Relaxed structures from a DFT study of gaseous SnH2Br; name: bromodihydridotin

They can include metastable forms and fragments. An ion may have rearranged or come apart. Learned potentials proposed many of the starting structures.

The neutral form of SnH2Br (1 Br, 2 H and 1 Sn atoms, doublet), relaxed in ωB97X-D3(BJ):
4
pbc="F F F"
Sn -0.33 0.119 0.452
H 1.119 0.911 0.911
H -1.151 0.984 -0.78
Br 0.362 -2.014 -0.583

The cation of SnH2Br (1 Br, 2 H and 1 Sn atoms, charge +1, singlet), relaxed in ωB97X-D3(BJ):
4
pbc="F F F"
Sn -0.032 0.21 0.051
H 1.015 0.892 1.169
H -1.296 0.962 -0.753
Br 0.313 -2.065 -0.467

The anion of SnH2Br (1 Br, 2 H and 1 Sn atoms, charge -1, singlet), relaxed in ωB97X-D3(BJ):
4
pbc="F F F"
Sn -0.489 0.035 0.718
H 1.128 0.788 0.801
H -0.974 1.1 -0.631
Br 0.335 -1.922 -0.888
